Relaxed point defects in Be2Ge2As3P (C2)

Each is one defect in a periodic cell, named by the atoms that it adds and removes. Nearby atoms may have rearranged, and its site needn't be the most stable one. Unless it was free, the lattice is the bulk crystal's, which may come from another functional.

Se in place of one P atom (As18Be12Ge12P5Se, atomic moments summing to 0.5 μB), loosely relaxed in r2SCAN:
48
Lattice="5.9919 8.0244 -0.0083 5.9919 -8.0244 -0.0083 4.7479 0 -9.5721" pbc="T T T"
Be 14.908 -0.083 -9.011
Be 8.96 -2.665 -8.924
Be 8.967 2.679 -8.923
As 13.214 3.994 -8.559
As 13.192 -1.4 -8.544
As 7.254 1.296 -8.543
Ge 11.401 -5.337 -7.817
Ge 11.309 -0.079 -7.78
Ge 11.31 5.282 -7.773
Se 9.516 -6.969 -7.163
P 9.55 -1.521 -7.189
P 9.558 3.828 -7.19
Ge 7.689 -5.355 -6.57
Ge 7.793 -0.067 -6.607
Ge 7.798 5.276 -6.603
As 5.912 -1.393 -5.833
As 11.855 1.279 -5.84
As 5.904 4.002 -5.817
Be 10.152 -2.666 -5.459
Be 10.146 2.682 -5.457
Be 4.181 -0.087 -5.343
As 8.374 -3.883 -4.769
As 8.37 1.456 -4.796
As 8.357 6.783 -4.773
Be 6.58 -2.68 -4.115
Be 12.574 -0.004 -4.132
Be 6.592 2.674 -4.136
As 10.849 3.964 -3.751
As 10.848 -1.386 -3.75
As 4.876 1.293 -3.741
Ge 8.952 -5.435 -2.983
Ge 8.944 -0.069 -2.99
Ge 8.941 5.253 -2.977
P 7.177 -6.853 -2.404
P 7.183 -1.496 -2.412
P 7.178 3.822 -2.395
Ge 5.409 -5.422 -1.82
Ge 5.41 -0.08 -1.822
Ge 5.415 5.263 -1.826
As 3.504 -1.388 -1.056
As 9.491 1.291 -1.059
As 3.515 3.963 -1.056
Be 7.786 -2.67 -0.704
Be 1.784 0.005 -0.671
Be 7.767 2.664 -0.663
As 6 -3.853 -0.055
As 5.995 1.442 -0.014
As 6.001 6.796 -0.026

Se in place of one P atom (As48Be32Ge32P15Se, charge +1), relaxed in r2SCAN:
128
Lattice="4.7479 10.6992 -9.5721 -4.7479 10.6992 9.5721 14.3577 0 -4.8026" pbc="T T T"
As 14.219 11.974 -10.622
As 16.712 9.451 -9.58
As 10.728 12.138 -9.585
Be 14.946 5.35 -8.922
Be 8.953 8.025 -8.914
Be 14.941 10.692 -8.907
Be 8.964 13.387 -8.918
Be 14.931 16.06 -8.915
As 13.215 9.314 -8.535
As 7.263 11.965 -8.542
As 13.217 14.671 -8.53
Ge 11.33 10.624 -7.77
Ge 11.328 15.974 -7.773
P 9.573 9.188 -7.185
Se 3.569 11.902 -7.167
P 9.567 14.544 -7.181
Ge 13.785 7.95 -6.614
Ge 7.806 10.619 -6.593
Ge 13.774 13.301 -6.611
Ge 7.807 15.993 -6.611
Ge 13.776 18.642 -6.629
As 11.884 6.646 -5.858
As 5.905 9.306 -5.855
As 11.882 17.345 -5.852
As 11.881 11.995 -5.849
As 5.905 14.688 -5.828
Be 10.145 8.022 -5.441
Be 4.175 10.63 -5.352
Be 10.145 13.373 -5.444
As 14.332 4.133 -4.834
As 8.351 6.797 -4.806
As 14.346 9.468 -4.804
As 8.361 12.142 -4.793
As 2.371 14.833 -4.762
As 14.347 14.815 -4.804
As 8.359 17.496 -4.793
As 14.36 20.152 -4.816
Be 12.551 21.34 -4.214
Be 6.574 2.68 -4.126
Be 12.566 5.365 -4.13
Be 6.576 8.023 -4.12
Be 12.568 10.7 -4.132
Be 6.585 13.369 -4.122
Be 12.569 16.048 -4.138
Be 6.575 18.724 -4.131
As 10.827 3.991 -3.773
As 10.846 14.669 -3.751
As 4.852 6.643 -3.742
As 10.843 9.321 -3.749
As 4.854 11.998 -3.728
As 4.852 17.341 -3.742
As 10.834 20.009 -3.74
Ge 8.931 5.293 -2.984
Ge 2.966 7.937 -2.963
Ge 8.954 10.62 -2.981
Ge 2.953 13.283 -2.959
Ge 8.957 15.969 -2.987
Ge 2.956 18.644 -2.986
Ge 8.938 21.319 -3.001
P 7.184 3.85 -2.399
P 1.197 6.515 -2.39
P 7.191 9.192 -2.397
P 1.189 11.864 -2.383
P 7.191 14.544 -2.399
P 1.199 17.216 -2.386
P 7.186 19.887 -2.399
Ge 11.257 2.702 -1.788
Ge 5.408 5.279 -1.82
Ge 11.404 7.955 -1.831
Ge 5.419 10.618 -1.813
Ge 11.408 13.297 -1.835
Ge 5.413 15.971 -1.825
Ge 11.411 18.636 -1.827
Ge 5.414 21.325 -1.828
As 3.516 3.971 -1.064
As 9.508 6.652 -1.065
As 3.517 9.324 -1.056
As 9.511 11.996 -1.067
As 3.516 14.67 -1.055
As 9.508 17.344 -1.066
As 3.523 20.012 -1.066
Be 7.751 2.688 -0.652
Be 1.786 5.355 -0.652
Be 7.765 8.024 -0.656
Be 7.769 13.369 -0.663
Be 7.768 18.719 -0.66
Be 1.775 10.696 -0.647
Be 1.774 16.044 -0.649
As 5.98 6.793 -0.01
As 11.972 9.469 -0.022
As 5.981 12.143 -0.012
As 11.972 14.815 -0.024
As 5.98 17.49 -0.015
Be 10.195 10.7 0.648
Be 4.205 8.029 0.661
Be 4.201 13.371 0.661
As 2.478 6.651 1.045
As 8.47 9.323 1.035
As 2.475 11.995 1.044
As 8.469 14.672 1.027
As 2.483 17.341 1.042
Ge 0.731 2.693 1.758
Ge 0.587 7.951 1.808
Ge 6.575 10.617 1.792
Ge 0.583 13.294 1.808
Ge 6.578 15.97 1.796
Ge 0.585 18.63 1.802
P -1.178 6.526 2.396
P 4.815 9.195 2.39
P -1.176 11.865 2.397
P 4.815 14.542 2.386
P -1.176 17.208 2.396
Ge 9.038 13.291 2.931
Ge 3.037 10.623 2.958
Ge 3.037 15.97 2.962
As 1.143 9.321 3.726
As 7.134 12.002 3.707
As 1.141 14.67 3.726
Be -0.596 5.358 4.128
Be 5.396 8.022 4.124
Be -0.596 10.696 4.135
Be 5.385 13.365 4.12
Be -0.598 16.043 4.138
As 3.599 12.144 4.769
As 0.106 11.995 5.827
Ge -1.783 13.299 6.586
P -3.542 11.866 7.176
Be -2.966 10.687 8.904

Se in place of one P atom (As18Be12Ge12P5Se, charge +1), loosely relaxed in HSE06:
48
Lattice="5.9919 8.0244 -0.0083 5.9919 -8.0244 -0.0083 4.7479 0 -9.5721" pbc="T T T"
Be 14.934 -0.055 -9.002
Be 8.959 -2.67 -8.91
Be 8.974 2.676 -8.925
As 13.208 3.982 -8.561
As 13.212 -1.39 -8.535
As 7.26 1.269 -8.548
Ge 11.463 -5.336 -7.813
Ge 11.323 -0.08 -7.778
Ge 11.314 5.279 -7.772
Se 9.553 -6.819 -7.189
P 9.553 -1.504 -7.187
P 9.554 3.842 -7.188
Ge 7.64 -5.337 -6.568
Ge 7.78 -0.08 -6.604
Ge 7.79 5.277 -6.608
As 5.897 -1.395 -5.841
As 11.847 1.266 -5.831
As 5.897 3.98 -5.818
Be 10.146 -2.671 -5.462
Be 10.132 2.675 -5.45
Be 4.175 -0.058 -5.37
As 8.375 -3.901 -4.773
As 8.364 1.433 -4.796
As 8.363 6.772 -4.782
Be 6.582 -2.675 -4.122
Be 12.582 -0.013 -4.133
Be 6.592 2.663 -4.129
As 10.844 -1.382 -3.757
As 10.845 3.969 -3.758
As 4.854 1.298 -3.734
Ge 8.952 -5.432 -2.967
Ge 8.95 -0.081 -2.987
Ge 8.955 5.262 -2.97
P 7.18 -6.861 -2.403
P 7.179 -1.502 -2.401
P 7.18 3.837 -2.402
Ge 5.406 -5.434 -1.839
Ge 5.406 -0.082 -1.821
Ge 5.4 5.26 -1.841
As 9.505 1.296 -1.073
As 3.515 -1.386 -1.049
As 3.513 3.969 -1.046
Be 7.775 -2.674 -0.678
Be 1.777 -0.013 -0.67
Be 7.766 2.662 -0.674
As 5.98 -3.899 -0.034
As 5.993 1.433 -0.013
As 5.996 6.772 -0.028

Se in place of one P atom (As18Be12Ge12P5Se, atomic moments summing to 0.5 μB), relaxed in HSE06:
48
Lattice="5.9919 8.0244 -0.0083 5.9919 -8.0244 -0.0083 4.7479 0 -9.5721" pbc="T T T"
Be 14.889 -0.09 -8.99
Be 8.971 -2.665 -8.931
Be 8.986 2.679 -8.928
As 7.272 1.313 -8.552
As 13.183 -1.42 -8.547
As 13.229 3.972 -8.544
Ge 11.386 -5.333 -7.835
Ge 11.31 -0.091 -7.781
Ge 11.324 5.279 -7.77
P 9.543 -1.513 -7.188
P 9.563 3.843 -7.194
Se 9.414 -6.994 -7.112
Ge 7.661 -5.391 -6.562
Ge 7.79 -0.048 -6.622
Ge 7.8 5.28 -6.597
As 5.912 -1.382 -5.843
As 11.824 1.267 -5.834
As 5.92 4.005 -5.833
Be 10.161 -2.671 -5.462
Be 10.132 2.691 -5.454
Be 4.166 -0.091 -5.325
As 8.383 -3.91 -4.783
As 8.363 1.468 -4.8
As 8.363 6.775 -4.758
Be 6.588 -2.681 -4.137
Be 12.575 -0.008 -4.132
Be 6.587 2.69 -4.139
As 10.843 3.971 -3.752
As 10.84 -1.384 -3.749
As 4.872 1.297 -3.734
Ge 8.956 -5.438 -2.975
Ge 8.948 -0.055 -2.999
Ge 8.936 5.247 -2.969
P 7.177 -6.853 -2.403
P 7.194 -1.491 -2.432
P 7.177 3.817 -2.38
Ge 5.422 -5.402 -1.819
Ge 5.415 -0.087 -1.823
Ge 5.42 5.27 -1.826
As 3.505 -1.385 -1.058
As 9.519 1.294 -1.062
As 3.528 3.969 -1.058
Be 7.793 -2.664 -0.723
Be 1.787 0.013 -0.661
Be 7.781 2.651 -0.657
As 6.021 -3.823 -0.077
As 6.009 1.428 -0.014
As 5.999 6.795 -0.015

Se in place of one P atom (As18Be12Ge12P5Se, charge -1), relaxed in HSE06:
48
Lattice="5.9919 8.0244 -0.0083 5.9919 -8.0244 -0.0083 4.7479 0 -9.5721" pbc="T T T"
As 10.769 1.474 -9.576
Be 14.909 -0.112 -9.09
Be 8.923 -2.668 -8.914
Be 9.007 2.695 -8.929
As 7.335 1.281 -8.553
As 13.177 -1.379 -8.526
As 13.175 4.017 -8.518
Ge 11.463 -5.415 -7.83
Ge 11.308 5.293 -7.789
Ge 11.315 -0.026 -7.726
Se 10.026 -7.289 -7.38
P 9.565 -1.514 -7.19
P 9.546 3.849 -7.185
Ge 7.923 -5.421 -6.607
Ge 7.798 -0.099 -6.6
Ge 7.777 5.276 -6.603
As 5.963 -1.472 -5.797
As 11.879 1.374 -5.845
As 5.859 3.973 -5.839
Be 10.129 2.678 -5.452
Be 10.104 -2.659 -5.423
Be 4.253 -0.134 -5.362
As 8.35 1.428 -4.801
As 8.361 6.804 -4.793
As 8.31 -3.828 -4.737
Be 12.556 0.039 -4.164
Be 6.575 2.645 -4.164
Be 6.584 -2.696 -4.041
As 10.852 -1.371 -3.75
As 4.832 1.302 -3.748
As 10.83 3.963 -3.735
Ge 8.924 -5.375 -3.003
Ge 8.932 -0.081 -2.983
Ge 8.928 5.265 -2.989
P 7.187 -6.848 -2.408
P 7.16 -1.485 -2.364
P 7.186 3.797 -2.444
Ge 5.436 5.236 -1.853
Ge 5.404 -5.442 -1.816
Ge 5.409 -0.038 -1.804
As 3.515 -1.379 -1.065
As 9.469 1.305 -1.065
As 3.524 3.971 -1.056
Be 7.764 -2.681 -0.658
Be 1.784 0.01 -0.669
Be 7.779 2.726 -0.656
As 5.983 6.782 -0.076
As 5.966 -3.906 -0.013

Nb in place of one Ge atom (As18Be12Ge11NbP6, charge +1), relaxed in r2SCAN:
48
Lattice="5.9919 8.0244 -0.0083 5.9919 -8.0244 -0.0083 4.7479 0 -9.5721" pbc="T T T"
Be 14.946 -0.024 -8.959
Be 8.927 -2.654 -8.918
Be 8.983 2.69 -8.939
As 13.201 -1.369 -8.546
As 7.234 1.281 -8.515
As 13.217 3.963 -8.539
Nb 11.283 -5.403 -7.773
Ge 11.314 -0.067 -7.769
Ge 11.327 5.27 -7.779
P 9.491 -6.896 -7.166
P 9.557 -1.51 -7.19
P 9.56 3.843 -7.2
Ge 7.742 -5.419 -6.594
Ge 7.784 -0.1 -6.578
Ge 7.825 5.306 -6.621
As 5.883 -1.4 -5.84
As 11.852 1.286 -5.843
As 5.948 3.997 -5.815
Be 10.131 2.677 -5.462
Be 10.127 -2.675 -5.44
Be 4.171 -0.024 -5.413
As 8.362 -3.913 -4.791
As 8.366 1.439 -4.796
As 8.373 6.805 -4.781
Be 12.569 -0.007 -4.154
Be 6.586 -2.682 -4.132
Be 6.598 2.65 -4.091
As 10.835 3.985 -3.767
As 10.846 -1.391 -3.748
As 4.85 1.298 -3.726
Ge 8.946 -5.424 -2.985
Ge 8.95 -0.086 -2.989
Ge 8.947 5.274 -2.981
P 7.181 -6.86 -2.424
P 7.171 -1.494 -2.419
P 7.194 3.844 -2.394
Ge 5.399 -5.447 -1.863
Ge 5.404 -0.073 -1.816
Ge 5.414 5.262 -1.826
As 3.501 -1.369 -1.06
As 9.509 1.289 -1.066
As 3.513 3.975 -1.062
Be 7.797 -2.634 -0.702
Be 1.759 -0.014 -0.698
Be 7.782 2.665 -0.669
As 5.985 -3.881 -0.077
As 5.997 1.44 -0.011
As 5.99 6.777 -0.018

Nb in place of one Ge atom (As18Be12Ge11NbP6, charge -1, atomic moments summing to 1.6 μB), relaxed in r2SCAN:
48
Lattice="5.9919 8.0244 -0.0083 5.9919 -8.0244 -0.0083 4.7479 0 -9.5721" pbc="T T T"
As 10.733 6.785 -9.576
Be 8.955 -2.66 -8.945
Be 14.92 -0.033 -8.92
Be 8.973 2.656 -8.94
As 13.195 -1.405 -8.551
As 7.265 1.27 -8.554
As 13.231 3.962 -8.515
Nb 11.282 -5.413 -7.767
Ge 11.318 -0.09 -7.768
Ge 11.324 5.263 -7.768
P 9.477 -6.93 -7.158
P 9.574 -1.545 -7.182
P 9.538 3.846 -7.213
Ge 7.756 -5.472 -6.594
Ge 7.805 -0.091 -6.646
Ge 7.781 5.29 -6.583
As 5.901 -1.38 -5.849
As 11.826 1.287 -5.843
As 5.933 4.001 -5.764
Be 10.108 2.676 -5.485
Be 10.165 -2.686 -5.431
Be 4.166 -0.012 -5.422
As 8.363 -3.922 -4.801
As 8.348 1.44 -4.814
As 8.389 6.811 -4.779
Be 6.586 -2.677 -4.148
Be 12.571 -0.001 -4.149
Be 6.608 2.686 -4.091
As 10.825 3.972 -3.803
As 10.836 -1.379 -3.738
As 4.865 1.314 -3.732
Ge 8.945 -5.425 -2.985
Ge 8.952 -0.045 -2.989
Ge 8.948 5.267 -2.986
P 7.165 -6.845 -2.419
P 7.184 -1.481 -2.431
P 7.203 3.83 -2.363
Ge 5.403 -5.384 -1.849
Ge 5.399 -0.072 -1.821
Ge 5.415 5.265 -1.816
As 3.48 -1.367 -1.066
As 9.529 1.302 -1.056
As 3.51 3.971 -1.058
Be 7.762 -2.651 -0.717
Be 1.768 0.005 -0.687
Be 7.8 2.67 -0.643
As 5.98 -3.839 -0.091
As 6.015 1.436 -0.008

Nb in place of one Ge atom (As18Be12Ge11NbP6, charge -3, atomic moments summing to 1.5 μB), relaxed in r2SCAN:
48
Lattice="5.9919 8.0244 -0.0083 5.9919 -8.0244 -0.0083 4.7479 0 -9.5721" pbc="T T T"
As 10.77 1.456 -9.576
As 10.727 6.79 -9.579
Be 8.949 -2.654 -8.945
Be 14.928 -0.026 -8.908
Be 8.952 2.631 -8.935
As 13.212 -1.398 -8.553
As 7.273 -4.056 -8.532
As 7.227 1.288 -8.547
Nb 11.278 -5.336 -7.773
Ge 11.305 -0.105 -7.751
Ge 11.314 5.234 -7.778
P 9.515 -6.905 -7.169
P 9.599 -1.616 -7.178
P 9.514 3.802 -7.211
Ge 7.819 -0.123 -6.679
Ge 7.743 -5.487 -6.609
Ge 7.8 5.296 -6.571
As 5.889 -1.382 -5.855
As 11.8 1.273 -5.797
As 5.965 3.997 -5.718
Be 10.081 2.662 -5.489
Be 10.191 -2.71 -5.443
Be 4.197 0.018 -5.443
As 8.369 -3.91 -4.812
As 8.319 1.446 -4.83
As 8.419 6.845 -4.77
Be 6.586 -2.672 -4.159
Be 12.585 -0.012 -4.139
Be 6.619 2.688 -4.051
As 10.873 -1.39 -3.777
As 10.831 3.976 -3.848
As 4.883 1.331 -3.736
Ge 8.925 -5.429 -2.986
Ge 8.96 -0.046 -3.009
Ge 8.95 5.276 -2.973
P 7.161 -6.873 -2.408
P 7.186 -1.49 -2.431
P 7.204 3.836 -2.335
Ge 5.399 -5.384 -1.872
Ge 5.4 -0.067 -1.822
Ge 5.393 5.262 -1.826
As 3.461 -1.354 -1.037
As 9.52 1.297 -1.046
As 3.479 3.957 -1.032
Be 7.755 -2.644 -0.709
Be 1.749 0.016 -0.671
Be 7.808 2.676 -0.639
As 5.95 -3.809 -0.122

Nb in place of one Ge atom (As18Be12Ge11NbP6, charge -2, atomic moments summing to 1.1 μB), relaxed in r2SCAN:
48
Lattice="5.9919 8.0244 -0.0083 5.9919 -8.0244 -0.0083 4.7479 0 -9.5721" pbc="T T T"
As 10.727 6.788 -9.573
Be 8.95 -2.666 -8.949
Be 14.924 -0.026 -8.912
Be 8.966 2.645 -8.941
As 13.204 -1.394 -8.55
As 7.25 1.284 -8.554
As 13.231 3.972 -8.531
Nb 11.293 -5.382 -7.765
Ge 11.312 -0.098 -7.758
Ge 11.313 5.255 -7.765
P 9.507 -6.907 -7.167
P 9.598 -1.592 -7.185
P 9.529 3.823 -7.217
Ge 7.822 -0.111 -6.665
Ge 7.743 -5.479 -6.6
Ge 7.783 5.29 -6.576
As 5.898 -1.376 -5.851
As 11.808 1.279 -5.818
As 5.942 3.993 -5.74
Be 10.093 2.669 -5.491
Be 10.18 -2.703 -5.435
Be 4.184 0.004 -5.436
As 8.361 -3.915 -4.802
As 8.332 1.449 -4.819
As 8.404 6.83 -4.774
Be 6.588 -2.669 -4.153
Be 12.578 -0.008 -4.142
Be 6.611 2.68 -4.069
As 10.853 -1.39 -3.752
As 10.834 3.974 -3.83
As 4.874 1.317 -3.733
Ge 8.937 -5.427 -2.988
Ge 8.956 -0.044 -3.001
Ge 8.953 5.272 -2.982
P 7.16 -6.851 -2.415
P 7.186 -1.482 -2.428
P 7.201 3.837 -2.358
Ge 5.397 -5.376 -1.861
Ge 5.397 -0.074 -1.82
Ge 5.407 5.268 -1.818
As 9.524 1.298 -1.052
As 3.467 -1.367 -1.049
As 3.498 3.966 -1.05
Be 7.756 -2.645 -0.711
Be 1.761 0.012 -0.68
Be 7.8 2.672 -0.646
As 5.968 -3.834 -0.096
As 6.016 1.44 -0.008

Nb in place of one Ge atom (As18Be12Ge11NbP6, atomic moments summing to 0.8 μB), relaxed in r2SCAN:
48
Lattice="5.9919 8.0244 -0.0083 5.9919 -8.0244 -0.0083 4.7479 0 -9.5721" pbc="T T T"
Be 8.931 -2.657 -8.934
Be 14.925 -0.024 -8.943
Be 8.985 2.673 -8.938
As 13.193 -1.385 -8.551
As 7.268 1.281 -8.507
As 13.216 3.965 -8.523
Nb 11.291 -5.404 -7.773
Ge 11.314 -0.077 -7.767
Ge 11.321 5.271 -7.771
P 9.477 -6.891 -7.179
P 9.574 -1.539 -7.184
P 9.547 3.849 -7.208
Ge 7.739 -5.445 -6.59
Ge 7.803 -0.111 -6.608
Ge 7.809 5.31 -6.602
As 5.892 -1.388 -5.843
As 11.83 1.29 -5.841
As 5.974 3.98 -5.792
Be 10.108 2.674 -5.475
Be 10.155 -2.706 -5.446
Be 4.183 0.001 -5.429
As 8.361 -3.918 -4.796
As 8.357 1.423 -4.798
As 8.393 6.823 -4.789
Be 12.572 -0.005 -4.155
Be 6.58 -2.681 -4.139
Be 6.617 2.664 -4.083
As 10.819 3.981 -3.793
As 10.85 -1.4 -3.749
As 4.862 1.312 -3.728
Ge 8.946 -5.422 -2.984
Ge 8.953 -0.088 -2.991
Ge 8.948 5.286 -2.984
P 7.171 -6.85 -2.423
P 7.17 -1.497 -2.418
P 7.205 3.845 -2.376
Ge 5.394 -5.415 -1.872
Ge 5.4 -0.07 -1.816
Ge 5.414 5.262 -1.818
As 3.482 -1.355 -1.057
As 9.521 1.29 -1.074
As 3.509 3.97 -1.056
Be 7.769 -2.653 -0.696
Be 1.753 0.015 -0.682
Be 7.797 2.667 -0.658
As 5.954 -3.879 -0.087
As 6.012 1.441 -0.009
As 5.982 6.786 -0.008

Nb in place of one Ge atom (As18Be12Ge11NbP6, charge +1), relaxed in HSE06:
48
Lattice="5.9919 8.0244 -0.0083 5.9919 -8.0244 -0.0083 4.7479 0 -9.5721" pbc="T T T"
Be 14.946 -0.024 -8.96
Be 8.928 -2.655 -8.918
Be 8.984 2.694 -8.94
As 13.202 -1.367 -8.546
As 7.233 1.286 -8.512
As 13.217 3.963 -8.542
Nb 11.279 -5.403 -7.773
Ge 11.312 -0.064 -7.77
Ge 11.325 5.27 -7.781
P 9.493 -6.893 -7.168
P 9.556 -1.51 -7.192
P 9.563 3.838 -7.197
Ge 7.741 -5.413 -6.594
Ge 7.783 -0.1 -6.573
Ge 7.83 5.305 -6.626
As 5.881 -1.401 -5.841
As 11.853 1.286 -5.842
As 5.945 3.995 -5.82
Be 10.134 2.677 -5.455
Be 10.127 -2.673 -5.442
Be 4.17 -0.025 -5.414
As 8.364 -3.91 -4.791
As 8.366 1.441 -4.795
As 8.37 6.803 -4.784
Be 12.569 -0.008 -4.155
Be 6.586 -2.681 -4.133
Be 6.596 2.646 -4.093
As 10.836 3.988 -3.762
As 10.847 -1.392 -3.749
As 4.848 1.295 -3.727
Ge 8.945 -5.424 -2.985
Ge 8.949 -0.087 -2.99
Ge 8.944 5.276 -2.981
P 7.183 -6.865 -2.421
P 7.17 -1.497 -2.418
P 7.192 3.842 -2.398
Ge 5.4 -5.452 -1.863
Ge 5.406 -0.071 -1.815
Ge 5.414 5.262 -1.826
As 3.504 -1.369 -1.058
As 9.508 1.287 -1.066
As 3.512 3.975 -1.062
Be 7.799 -2.634 -0.698
Be 1.759 -0.015 -0.694
Be 7.781 2.666 -0.671
As 5.99 -3.885 -0.072
As 5.997 1.443 -0.011
As 5.989 6.779 -0.018

Nb in place of one Ge atom (As18Be12Ge11NbP6, atomic moments summing to 0.8 μB), relaxed in HSE06:
48
Lattice="5.9919 8.0244 -0.0083 5.9919 -8.0244 -0.0083 4.7479 0 -9.5721" pbc="T T T"
Be 8.932 -2.657 -8.935
Be 14.925 -0.025 -8.944
Be 8.985 2.676 -8.939
As 13.193 -1.384 -8.55
As 7.27 1.285 -8.503
As 13.216 3.965 -8.526
Nb 11.285 -5.406 -7.773
Ge 11.312 -0.075 -7.769
Ge 11.32 5.271 -7.774
P 9.474 -6.89 -7.182
P 9.572 -1.538 -7.186
P 9.551 3.844 -7.205
Ge 7.738 -5.439 -6.59
Ge 7.804 -0.109 -6.601
Ge 7.814 5.307 -6.607
As 5.891 -1.388 -5.845
As 11.833 1.29 -5.842
As 5.974 3.978 -5.794
Be 10.113 2.675 -5.468
Be 10.157 -2.704 -5.448
Be 4.18 0.002 -5.431
As 8.364 -3.915 -4.796
As 8.36 1.425 -4.795
As 8.39 6.821 -4.792
Be 12.572 -0.005 -4.155
Be 6.581 -2.68 -4.142
Be 6.614 2.662 -4.085
As 10.821 3.984 -3.787
As 10.85 -1.401 -3.749
As 4.86 1.309 -3.729
Ge 8.943 -5.424 -2.985
Ge 8.952 -0.088 -2.991
Ge 8.945 5.288 -2.985
P 7.172 -6.854 -2.42
P 7.17 -1.501 -2.417
P 7.204 3.843 -2.379
Ge 5.396 -5.42 -1.872
Ge 5.403 -0.069 -1.815
Ge 5.415 5.261 -1.818
As 3.485 -1.354 -1.057
As 9.52 1.288 -1.074
As 3.507 3.97 -1.057
Be 7.767 -2.655 -0.692
Be 1.755 0.016 -0.676
Be 7.796 2.667 -0.659
As 5.953 -3.881 -0.085
As 6.012 1.444 -0.011
As 5.983 6.787 -0.01

Nb in place of one Ge atom (As18Be12Ge11NbP6, charge -1, atomic moments summing to 1.6 μB), relaxed in HSE06:
48
Lattice="5.9919 8.0244 -0.0083 5.9919 -8.0244 -0.0083 4.7479 0 -9.5721" pbc="T T T"
As 10.734 6.788 -9.578
Be 8.957 -2.662 -8.948
Be 14.919 -0.032 -8.919
Be 8.973 2.657 -8.941
As 13.194 -1.404 -8.551
As 7.267 1.27 -8.555
As 13.231 3.961 -8.517
Nb 11.276 -5.416 -7.766
Ge 11.315 -0.089 -7.77
Ge 11.323 5.265 -7.771
P 9.472 -6.933 -7.156
P 9.572 -1.544 -7.182
P 9.541 3.844 -7.211
Ge 7.755 -5.469 -6.593
Ge 7.806 -0.09 -6.642
Ge 7.784 5.288 -6.586
As 5.899 -1.38 -5.851
As 11.828 1.288 -5.844
As 5.931 4.004 -5.761
Be 10.11 2.677 -5.48
Be 10.167 -2.681 -5.429
Be 4.161 -0.014 -5.421
As 8.366 -3.92 -4.803
As 8.349 1.44 -4.812
As 8.387 6.806 -4.779
Be 6.586 -2.677 -4.152
Be 12.572 0 -4.15
Be 6.605 2.687 -4.093
As 10.826 3.972 -3.799
As 10.838 -1.377 -3.734
As 4.861 1.311 -3.733
Ge 8.941 -5.425 -2.986
Ge 8.951 -0.046 -2.989
Ge 8.947 5.267 -2.986
P 7.165 -6.849 -2.416
P 7.184 -1.482 -2.433
P 7.201 3.831 -2.364
Ge 5.404 -5.387 -1.85
Ge 5.404 -0.07 -1.82
Ge 5.415 5.265 -1.815
As 3.486 -1.367 -1.068
As 9.528 1.302 -1.057
As 3.508 3.971 -1.059
Be 7.761 -2.651 -0.716
Be 1.775 0.004 -0.683
Be 7.8 2.67 -0.644
As 5.982 -3.839 -0.093
As 6.016 1.439 -0.009

Nb in place of one Ge atom (As18Be12Ge11NbP6, charge -3), relaxed in HSE06:
48
Lattice="5.9919 8.0244 -0.0083 5.9919 -8.0244 -0.0083 4.7479 0 -9.5721" pbc="T T T"
As 10.729 6.798 -9.564
Be 8.977 2.663 -8.961
Be 8.959 -2.668 -8.941
Be 14.92 -0.046 -8.896
As 7.248 1.33 -8.565
As 13.209 -1.411 -8.55
As 13.236 3.963 -8.538
Nb 11.298 -5.4 -7.758
Ge 11.313 -0.11 -7.763
Ge 11.318 5.254 -7.76
P 9.541 -6.91 -7.194
P 9.616 -1.612 -7.175
P 9.531 3.829 -7.227
Ge 7.836 -0.109 -6.677
Ge 7.751 -5.496 -6.605
Ge 7.762 5.273 -6.565
As 5.903 -1.373 -5.846
As 11.786 1.283 -5.83
As 5.91 3.937 -5.734
Be 4.186 0.01 -5.452
Be 10.08 2.681 -5.498
Be 10.185 -2.714 -5.421
As 8.352 -3.913 -4.803
As 8.33 1.454 -4.812
As 8.404 6.851 -4.792
Be 6.581 -2.667 -4.152
Be 12.576 0.002 -4.153
Be 6.607 2.666 -4.057
As 10.858 -1.39 -3.756
As 10.829 3.984 -3.847
As 4.869 1.32 -3.737
Ge 8.926 -5.425 -2.993
Ge 8.961 -0.031 -2.987
Ge 8.943 5.283 -2.995
P 7.148 -6.848 -2.415
P 7.186 -1.485 -2.428
P 7.204 3.821 -2.359
Ge 5.383 -5.351 -1.849
Ge 5.391 -0.077 -1.824
Ge 5.426 5.275 -1.816
As 3.502 3.98 -1.065
As 3.466 -1.368 -1.038
As 9.523 1.295 -1.02
Be 7.749 -2.644 -0.712
Be 1.766 0.026 -0.679
Be 7.803 2.667 -0.644
As 5.982 -3.832 -0.052
As 6.015 1.435 -0.01

Nb in place of one Ge atom (As18Be12Ge11NbP6, charge -2, atomic moments summing to 1.1 μB), relaxed in HSE06:
48
Lattice="5.9919 8.0244 -0.0083 5.9919 -8.0244 -0.0083 4.7479 0 -9.5721" pbc="T T T"
As 10.764 1.441 -9.579
As 10.73 6.792 -9.575
Be 8.953 -2.665 -8.95
Be 14.922 -0.027 -8.911
Be 8.966 2.648 -8.943
As 13.204 -1.399 -8.55
As 7.253 1.283 -8.554
As 13.235 3.97 -8.532
Nb 11.288 -5.382 -7.76
Ge 11.311 -0.1 -7.761
Ge 11.315 5.259 -7.768
P 9.497 -6.911 -7.165
P 9.593 -1.589 -7.185
P 9.532 3.823 -7.214
Ge 7.818 -0.108 -6.661
Ge 7.744 -5.477 -6.6
Ge 7.788 5.286 -6.579
As 5.895 -1.374 -5.851
As 11.811 1.28 -5.822
As 5.941 3.997 -5.731
Be 10.095 2.67 -5.487
Be 10.181 -2.695 -5.433
Be 4.177 0.005 -5.435
As 8.364 -3.914 -4.807
As 8.334 1.447 -4.82
As 8.4 6.823 -4.777
Be 6.587 -2.671 -4.158
Be 12.578 -0.007 -4.143
Be 6.61 2.679 -4.07
As 10.835 3.973 -3.826
As 10.854 -1.386 -3.749
As 4.871 1.316 -3.734
Ge 8.934 -5.427 -2.99
Ge 8.954 -0.044 -2.999
Ge 8.95 5.269 -2.984
P 7.162 -6.854 -2.413
P 7.185 -1.483 -2.432
P 7.2 3.833 -2.355
Ge 5.397 -5.38 -1.858
Ge 5.401 -0.072 -1.82
Ge 5.409 5.268 -1.817
As 3.473 -1.368 -1.054
As 3.497 3.967 -1.053
As 9.522 1.297 -1.049
Be 7.756 -2.646 -0.712
Be 1.768 0.01 -0.678
Be 7.8 2.67 -0.644
As 5.972 -3.832 -0.096
